Relaxed structures: amorphous Al55Si29Na16 oxide

A learned potential made each cell by melting and quenching, and DFT then relaxed it at 0 K.

A cell of the glass, with its volume free (Al22Na6O60Si12), relaxed in r2SCAN+rVV10:
100
Lattice="10.79 0 0 0 10.79 0 0 0 10.79" pbc="T T T"
Si 1.911 7.081 0.128
Si 5.708 9.139 0.073
Al 8.536 10.241 0.159
Si 2.566 1.675 0.453
Al 0.213 3.339 0.732
O 5.281 4.984 0.704
O 7.138 9.395 0.702
O 3.517 3.053 0.791
O 2.287 5.743 0.909
O 7.056 2.211 1.135
O 2.196 8.326 1.129
O 4.603 9.721 1.052
Si 5.663 6.466 1.176
O 8.703 4.625 1.568
O 9.352 10.36 1.699
Al 2.852 4.422 1.833
O 2.285 0.953 1.894
O 10.236 2.236 1.864
Al 3.617 8.704 2.024
O 1.298 3.721 2.141
O 6.969 6.458 2.186
O 4.569 7.125 2.319
Na 0.817 9.813 2.294
Al 9.381 0.99 2.657
Al 6.418 2.403 2.695
Si 7.732 5.079 2.729
Na 7.879 8.697 2.81
O 4.931 1.664 2.952
Al 0.854 2.3 3.136
O 6.635 4.041 3.293
Al 3.49 0.819 3.364
O 3.73 4.66 3.383
O 3.28 9.713 3.41
O 7.905 1.639 3.475
O 10.706 0.829 3.899
Al 4.391 6.254 3.908
O 0.684 6.188 3.971
O 2.396 2.152 4.094
O 8.667 5.433 4.074
Al 10.409 4.927 4.524
O 0.015 3.239 4.562
O 3.116 7.33 4.572
O 7.936 10.289 4.658
Al 3.126 3.594 4.797
Si 7.76 1.092 5.016
O 4.17 0.322 5.078
O 5.643 6.25 5.085
Si 1.822 6.445 5.112
Al 3.552 9.362 5.193
O 8.255 7.877 5.441
Al 10.575 1.701 5.488
O 2.29 4.926 5.522
O 6.384 1.669 5.599
Al 8.372 6.18 5.71
Na 6.219 4.075 5.818
Si 8.482 9.384 5.948
O 8.888 1.698 5.962
O 4.21 2.87 6.002
Si 4.843 1.385 6.059
O 2.193 9.703 6.139
O 9.933 5.401 6.199
O 9.99 9.735 6.268
O 1.204 7.197 6.39
O 4.867 8.748 6.351
Al 5.48 6.962 6.71
O 0.583 1.163 6.937
Al 0.767 10.164 6.918
O 7.333 5.754 7.041
O 7.526 10.017 7.109
Al 0.211 6.178 7.382
O 4.022 6.294 7.42
O 4.971 0.615 7.512
Al 5.948 9.485 7.627
Na 2.817 8.397 7.84
O 6.451 7.809 8.033
Na 9.151 0.644 8.057
O 1.484 5.288 8.197
O 9.724 7.204 8.205
Na 1.091 3.038 8.514
Si 3.043 5.674 8.546
Al 7.813 6.753 8.474
O 0.773 9.238 8.451
O 3.739 4.342 9.135
Si 10.477 8.34 9.237
Al 4.778 0.782 9.251
O 5.497 9.915 9.39
O 2.874 6.982 9.581
O 7.87 3.519 9.741
O 5.632 2.258 9.796
O 9.322 9.29 9.761
O 7.999 0.835 9.963
O 3.313 0.852 10.087
O 7.959 6.224 10.068
O 10.404 4.371 10.311
Si 7.254 2.209 10.362
Al 4.689 3.734 10.414
O 0.402 7.399 10.363
O 1.208 2.214 10.591
Al 8.756 4.796 10.586
O 5.538 7.52 10.757

A cell of the glass, with its volume free (Al23Na7O62Si12), relaxed in r2SCAN+rVV10:
104
Lattice="11.1866 0 0 0 11.1866 0 0 0 11.1866" pbc="T T T"
O 9.921 5.648 0.205
O 8.232 3.389 0.289
O 0.707 7.609 0.289
Al 0.57 9.348 0.26
Al 1.257 3.024 0.687
Si 9.737 4.086 0.702
O 5.363 2.595 0.879
O 1.239 5.047 0.939
O 6.415 5.271 1.195
Al 6.741 3.585 1.335
O 3.858 6.131 1.386
O 2.891 3.394 1.697
Al 1.707 0.136 1.811
O 0.787 1.697 1.795
Si 4.058 2.256 1.769
O 3.411 0.754 1.919
O 0.63 9.845 1.922
Si 5.341 6.153 2.032
Al 2.65 5.125 2.07
O 5.847 7.69 2.117
O 9.83 4.045 2.286
O 7.311 3.085 3.02
O 4.863 9.993 3.015
O 4.701 2.187 3.297
Si 5.929 8.816 3.308
O 7.409 9.408 3.352
Al 0.333 1.633 3.487
O 5.265 5.473 3.505
Al 9.029 3.213 3.564
O 1.195 0.093 3.739
Al 4.544 0.369 3.69
Al 0.323 9.689 3.702
O 2.622 5.069 3.852
O 9.894 1.799 3.961
Al 6.13 2.55 4.232
O 1.243 8.324 4.287
O 9.956 9.938 4.375
O 1.495 2.483 4.501
Na 3.241 9.212 4.536
O 6.211 0.815 4.697
Na 7.219 5.861 4.656
O 5.56 8.109 4.727
Al 8.425 9.291 4.71
Al 4.214 5.004 4.834
O 9.006 4.291 4.938
O 0.224 5.613 4.9
O 3.496 0.222 4.992
Al 1.503 4.164 5.088
O 5.545 3.71 5.357
O 8.361 7.64 5.386
Al 2.077 0.996 5.533
Al 0.785 7.235 5.533
Si 10.277 4.759 5.816
Na 9.844 0.563 5.907
O 3.032 4.231 6.063
Si 6.787 0.459 6.214
O 7.643 10.194 6.224
O 4.956 5.953 6.293
O 0.831 0.031 6.372
O 0.157 3.702 6.375
Al 5.099 7.77 6.386
O 10.72 8.069 6.419
O 7.814 1.718 6.455
Si 9.322 7.351 6.647
O 3.593 8.573 6.553
O 9.642 5.763 6.923
O 2.565 1.871 7.008
Al 5.618 4.442 6.972
O 1.641 6.705 7.012
O 5.676 0.419 7.345
Si 3.076 3.285 7.422
O 7.178 4.455 7.598
Al 7.806 2.86 7.793
Al 2.52 8.148 7.772
O 6.023 8.238 7.78
O 4.673 3.169 7.912
Al 7.467 9.146 7.866
Si 0.666 10.754 7.898
O 8.692 7.864 8.03
O 10.224 10.789 8.203
O 1.354 9.341 8.292
O 2.298 4.134 8.532
Al 1.943 5.827 8.569
Al 5.224 1.468 8.666
Na 0.264 2.883 8.718
O 9.198 3.035 8.795
O 1.259 0.66 8.946
Na 10.825 7.992 8.886
Na 8.798 5.421 9.012
O 3.048 7.092 9.073
O 6.846 2.064 9.192
O 7.916 10.125 9.209
O 3.954 0.66 9.561
O 0.494 5.858 9.561
Si 9.394 10.608 9.656
Na 4.984 7.802 9.856
Si 2.42 0.723 10.083
Al 8.414 2.183 10.111
O 9.219 0.752 10.536
O 10.346 9.575 10.468
O 2.239 2.17 10.741
O 10.847 3.236 11.105
Si 0.335 6.093 11.157
O 1.893 10.721 11.185

A cell of the glass, with its volume free (Al23Na7O62Si12), relaxed in r2SCAN+rVV10:
104
Lattice="11.064 0 0 0 11.064 0 0 0 11.064" pbc="T T T"
O 10.784 8.806 0.011
Si 6.87 10.974 0.018
O 2.913 7.518 0.065
O 7.35 4.218 0.232
O 10.146 3.55 0.357
O 8.387 10.522 0.453
O 6.739 1.429 0.631
O 5.823 9.884 0.551
Al 3.856 6.138 0.719
O 4.395 4.322 1.03
O 9.705 6.257 0.988
Al 1.461 1.498 1.158
O 5.282 7.07 1.259
O 1.191 10.834 1.259
Al 8.477 5.105 1.37
Si 0.191 9.529 1.37
O 9.716 1.384 1.743
Al 2.532 8.031 1.677
O 3.122 1.626 1.835
Si 10.12 2.942 1.821
Si 8.92 11.04 1.902
O 3.558 9.365 2.163
Al 5.357 9.437 2.161
O 0.674 2.759 2.295
Al 4.083 3.13 2.283
O 2.802 6.396 2.29
O 0.97 8.449 2.304
O 7.341 5.91 2.412
O 10.034 9.963 2.375
O 9.168 3.932 2.644
Si 6.071 6.834 2.681
Al 3.343 11.06 2.692
Na 10.86 6.504 2.814
O 7.759 0.137 2.953
O 5.097 11.03 2.998
Al 6.387 1.129 3.214
O 5.495 2.668 3.175
O 6.299 8.388 3.154
O 3.082 4.013 3.476
O 5.062 6.122 3.718
Al 1.402 3.512 3.778
Al 3.398 5.778 3.808
O 2.253 0.09 4.029
Na 7.752 4.816 4.33
O 0.721 4.987 4.253
Na 0.314 9.604 4.362
O 6.755 1.587 4.91
O 1.241 2.335 5.036
O 7.997 6.93 5.046
Al 5.342 2.758 5.111
O 10.749 7.256 5.088
Si 2.39 1.197 5.22
O 3.826 1.892 5.234
O 2.642 6.653 5.313
Na 6.454 8.672 5.407
O 5.932 4.314 5.504
Al 0.89 6.096 5.557
Si 9.251 7.668 5.575
O 9.389 9.311 5.64
O 5.02 7.031 6.365
Si 7.006 1.197 6.474
O 1.961 0.382 6.553
Si 3.497 7.461 6.58
O 3.158 9.074 6.561
Na 10.984 3.18 6.736
O 6.741 10.688 6.698
Al 5.761 5.446 6.782
O 8.483 1.631 6.972
O 5.782 2.107 7.066
O 0.746 5.456 7.117
O 9.227 7.574 7.346
O 0.647 9.23 7.269
Al 10.002 9.256 7.299
Si 2.053 10.035 7.337
O 4.494 4.538 7.76
O 7.152 5.815 7.799
O 3.014 7.007 8.041
O 6.842 8.396 8.244
Al 7.268 10.055 8.219
Al 9.376 1.03 8.341
Al 4.721 2.802 8.285
Si 7.883 7.133 8.337
O 9.078 10.335 8.307
O 0.018 1.46 8.446
O 3.193 2.115 8.611
Si 0.583 5.316 8.744
O 10.622 4.077 8.84
Al 3.476 5.516 8.831
O 2.221 10.522 8.875
Al 1.785 1.216 9.01
O 2 4.879 9.419
O 0.064 6.672 9.441
O 6.73 0.024 9.483
Na 1.583 8.326 9.591
O 8.881 2.008 9.734
O 5.831 3.071 9.685
O 8.449 7.171 9.823
Al 10.618 2.738 9.932
O 4.671 5.76 10.126
Na 5.252 8.123 10.183
Al 7.385 2.582 10.494
O 1.115 1.926 10.58
Al 9.99 7.218 10.658
Al 5.637 4.443 10.798

A cell of the glass, with its volume free (Al22Na6O60Si12), relaxed in r2SCAN+rVV10:
100
Lattice="10.8303 0 0 0 10.8303 0 0 0 10.8303" pbc="T T T"
Si 4.834 8.454 0.057
Al 9.82 8.091 0.339
O 0.619 8.667 0.512
Al 8.356 6.012 0.767
O 6.574 5.992 0.85
O 10.611 2.982 1.016
O 5.103 0.628 1.147
Al 5.576 2.384 1.226
O 0.283 0.244 1.534
Al 8.929 3.379 1.618
O 7.337 2.327 1.651
O 9.06 7.37 1.666
O 5.243 8.589 1.701
O 4.223 3.154 2.082
Na 1.952 2.748 2.195
Si 5.519 10.296 2.24
Al 5.836 6.798 2.27
O 8.609 4.99 2.367
O 7.122 10.39 2.368
O 4.554 5.788 2.79
Al 7.892 1.105 2.9
Si 0.124 0.172 3.101
O 9.16 2.529 3.216
Si 4.127 4.291 3.24
Na 8.607 8.686 3.41
O 7.1 6.926 3.456
O 9.353 0.052 3.574
O 4.668 10.391 3.58
O 0.711 1.583 3.703
Si 8.262 5.816 3.787
O 2.64 4.358 3.867
O 0.953 9.899 3.887
O 5.232 3.64 4.261
Si 10.336 2.457 4.367
O 7.136 1.136 4.53
O 9.501 6.434 4.59
O 0.098 3.835 4.837
O 7.559 4.733 4.798
O 1.059 7.785 5.195
Si 1.362 9.326 5.349
Al 4.415 10.258 5.294
Al 8.569 0.398 5.368
Al 1.738 4.236 5.391
Si 6.086 4.365 5.412
O 9.699 1.705 5.656
O 2.914 9.53 5.66
Al 10.745 6.663 5.814
Na 3.187 6.992 5.834
O 8.615 9.507 5.808
Al 6.2 1.613 5.964
O 5.216 5.548 6.027
O 4.466 1.112 6.101
O 5.766 9.578 6.092
O 2.838 3.282 6.35
Na 8.833 3.739 6.388
O 1.165 5.551 6.375
O 6.436 3.231 6.504
Al 7.167 8.834 6.637
O 0.425 9.901 6.595
O 7.245 7.11 6.842
O 7.503 0.847 6.931
Si 3.289 1.939 7.062
Al 9.704 9.218 7.245
O 1.992 1.049 7.323
O 9.944 7.443 7.285
Al 5.745 6.399 7.444
O 4.344 7.335 7.819
O 9.661 0.17 8.037
Al 0.677 0.296 8.083
O 9.039 5.111 8.13
Si 8.307 1.088 8.33
Al 8.377 6.773 8.3
O 8.096 8.923 8.259
O 4.048 2.114 8.498
Na 0.48 5.812 8.475
O 8.656 2.627 8.607
O 6.605 5.876 8.915
Al 3.506 6.579 9.102
O 4.007 4.928 9.227
O 0.984 9.851 9.247
Si 9.202 4.005 9.27
O 10.829 3.818 9.405
O 1.921 7.075 9.408
O 7.373 0.534 9.503
Na 4.914 0.257 9.576
Al 3.761 3.296 9.749
O 0.308 1.249 9.85
Al 7.696 9.684 9.825
O 9.001 6.953 10.038
Al 1.869 8.62 10.122
O 6.127 9.057 10.173
Al 5.617 5.296 10.274
Si 0.622 2.736 10.477
O 3.485 9.248 10.515
O 2.225 2.984 10.596
O 5.362 3.443 10.629
O 4.525 6.887 10.603
O 9.224 9.71 10.686
O 8.59 4.322 10.769
Al 0.062 10.458 10.759

A cell of the glass, with its volume free (Al23Na7O62Si12), relaxed in r2SCAN+rVV10:
104
Lattice="10.987 0 0 0 10.987 0 0 0 10.987" pbc="T T T"
O 4.97 10.675 0.222
O 7.363 0.147 0.344
Al 0.716 1.02 0.437
Si 5.977 0.992 0.428
Al 6.176 9.316 0.351
O 9.793 9.427 0.395
O 5.118 7.849 0.557
O 9.126 7.142 0.694
Si 8.358 5.682 0.814
O 9.924 1.093 0.864
Na 3.147 4.056 0.909
O 6.761 5.907 0.962
O 2.542 7.722 0.983
Si 1.19 6.747 1.098
O 1.529 10.617 1.112
O 1.484 2.325 1.393
Na 3.382 0.76 1.717
O 1.518 5.393 1.817
Al 9.675 8.369 1.816
Al 1.841 9.15 1.854
O 5.679 1.48 1.962
Al 6.112 7.166 2.011
O 0.421 7.978 1.987
O 6.849 8.879 1.968
O 9 5.105 2.165
Al 9.349 1.412 2.541
O 8.322 2.777 2.923
Si 1.177 2.364 3.01
O 8.04 0.312 3.081
O 2.985 9.39 3.179
Al 6.812 1.935 3.275
O 3.747 4.674 3.292
O 10.876 1.435 3.378
Al 7.871 4.561 3.405
O 9.198 8.732 3.401
Al 7.705 9.598 3.386
O 7.063 6.399 3.477
O 4.783 7.463 3.456
O 2.542 1.666 3.65
O 6.214 3.723 3.601
Al 2.056 5.188 3.604
O 1.02 3.773 3.731
O 2.119 6.964 3.774
Na 4.976 10.651 3.847
Si 3.302 7.992 3.932
Si 4.842 4.184 4.371
Na 9.504 6.77 4.471
Al 6.035 7.051 4.717
O 6.615 9.088 4.684
O 6.267 1.322 4.814
O 8.599 4.77 5.015
Si 3.078 1.8 5.21
O 4.23 2.954 5.233
O 5.313 5.381 5.42
O 3.549 0.286 5.489
Na 10.816 1.365 5.646
O 2.042 5.246 5.572
O 3.357 8.199 5.607
O 1.933 2.295 6.217
Si 6.873 1.483 6.296
O 8.162 2.51 6.334
O 10.599 3.558 6.339
Si 9.03 3.918 6.317
O 6.09 7.41 6.417
Al 1.304 3.907 6.519
Al 2.65 6.628 6.474
Al 6.502 9.238 6.473
Al 3.516 9.869 6.486
O 7.521 10.983 6.575
O 10.495 10.688 7.01
O 5.05 9.78 7.232
Al 5.666 5.888 7.265
O 5.816 1.769 7.465
O 1.538 7.411 7.535
O 7.97 8.846 7.481
Al 8.869 10.42 7.524
O 3.887 5.896 7.638
O 8.823 4.786 7.663
O 2.216 10.005 7.669
O 1.657 4.609 8.146
O 6.207 4.374 8.223
Si 1.86 8.639 8.513
O 6.836 6.624 8.647
Al 0.174 10.83 8.638
Al 5.427 2.864 8.737
Si 3.126 4.871 8.786
Al 7.692 5.064 8.926
Si 7.771 7.949 8.851
O 3.809 3.435 8.959
Na 10.655 5.255 9.077
O 9.265 7.409 9.065
Na 4.073 10.685 9.135
O 9.31 10.904 9.162
O 0.486 9.116 9.293
O 3.167 8.435 9.434
O 0.874 0.978 9.709
O 7.141 8.911 9.949
O 3.301 5.699 10.187
O 5.8 2.118 10.293
Al 10.304 8.039 10.282
O 8.563 4.858 10.406
O 0.504 6.754 10.633
Al 3.699 7.354 10.674
Al 9.01 10.915 10.867

A cell of the glass, with its volume free (Al22Na6O58Si11), relaxed in r2SCAN+rVV10:
97
Lattice="10.6538 0 0 0 10.6538 0 0 0 10.6538" pbc="T T T"
O 1.783 3.468 0.031
O 1.631 0.683 0.24
Al 1.325 7.929 0.246
O 2.655 6.857 0.321
Al 10.431 0.566 0.369
O 10.486 7.105 0.428
O 5.261 7.27 0.638
O 3.829 9.924 0.725
O 7.505 0.578 0.83
Na 8.422 2.686 0.815
Si 6.72 7.786 1.104
Si 2.413 10.343 1.349
O 7.768 6.554 1.438
O 3.91 3.127 1.623
O 1.485 9.065 1.604
Al 2.16 3.759 1.679
O 10.127 0.55 2.013
O 6.56 8.984 2.154
O 9.414 4.121 2.298
Al 6.976 0.068 2.387
O 1.274 5.088 2.454
O 2.706 0.59 2.684
Al 8.204 5.347 2.672
Na 0.368 7.233 2.716
Al 4.149 1.761 2.802
O 1.081 2.735 2.85
O 5.549 0.832 3.048
Si 0.138 4.101 3.163
O 6.769 4.837 3.4
Si 9.721 10.548 3.414
O 9.62 8.915 3.579
O 8.173 0.365 3.692
Na 4.806 9.122 3.7
O 9.092 6.348 3.855
Al 1.57 1.492 4.072
O 3.327 2.239 4.286
O 0.335 0.249 4.357
Al 8.487 7.921 4.439
O 6.777 8.251 4.64
O 10.475 4.297 4.715
Na 6.635 1.505 5.111
Al 6.622 4.548 5.067
O 5.282 3.513 5.264
Al 9.943 5.859 5.44
O 2.874 4.582 5.472
Si 3.756 3.222 5.553
O 1.327 2.093 5.697
O 7.84 3.385 5.679
Na 0.459 8.912 5.67
O 0.931 6.41 5.761
O 9.107 7.476 6.045
Si 6.136 7.585 5.969
O 4.564 7.812 6.024
O 6.709 6.054 6.084
Si 1.928 5.385 6.521
O 2.324 9.101 6.861
O 3.62 2.498 6.973
Si 8.656 3.626 7.014
O 9.2 5.167 6.985
O 5.656 0.582 7.063
Si 0.93 2.628 7.092
O 9.865 2.437 7.241
Al 3.376 7.806 7.329
O 6.867 8.34 7.261
O 1.158 4.196 7.427
Al 8.168 6.772 7.501
O 2.744 6.229 7.6
Al 6.617 10.029 7.819
O 10.619 10.273 7.796
Al 4.404 1.371 8.007
Al 1.785 10.162 8.112
O 1.471 1.641 8.308
O 7.774 3.404 8.35
O 8.109 0.061 8.43
Al 9.592 1.003 8.402
O 7.091 5.968 8.748
O 9.324 7.458 8.717
O 3.424 10.65 8.706
Al 10.237 8.915 8.937
O 4.119 7.912 9.065
O 1.313 8.863 9.386
Si 7.478 4.579 9.485
O 6.012 9.966 9.485
O 4.091 2.268 9.611
Na 0.501 5.024 9.758
Al 4.368 9.572 9.777
O 9.897 1.775 9.922
Al 2.289 2.056 9.854
O 4.289 5.154 9.983
O 8.871 5.012 10.216
Al 7.753 10.1 10.204
Si 4.088 6.697 10.286
O 9.619 9.84 10.292
Al 8.88 6.82 10.444
O 6.498 3.802 10.538
O 7.656 8.292 10.512
Al 4.753 3.611 10.614
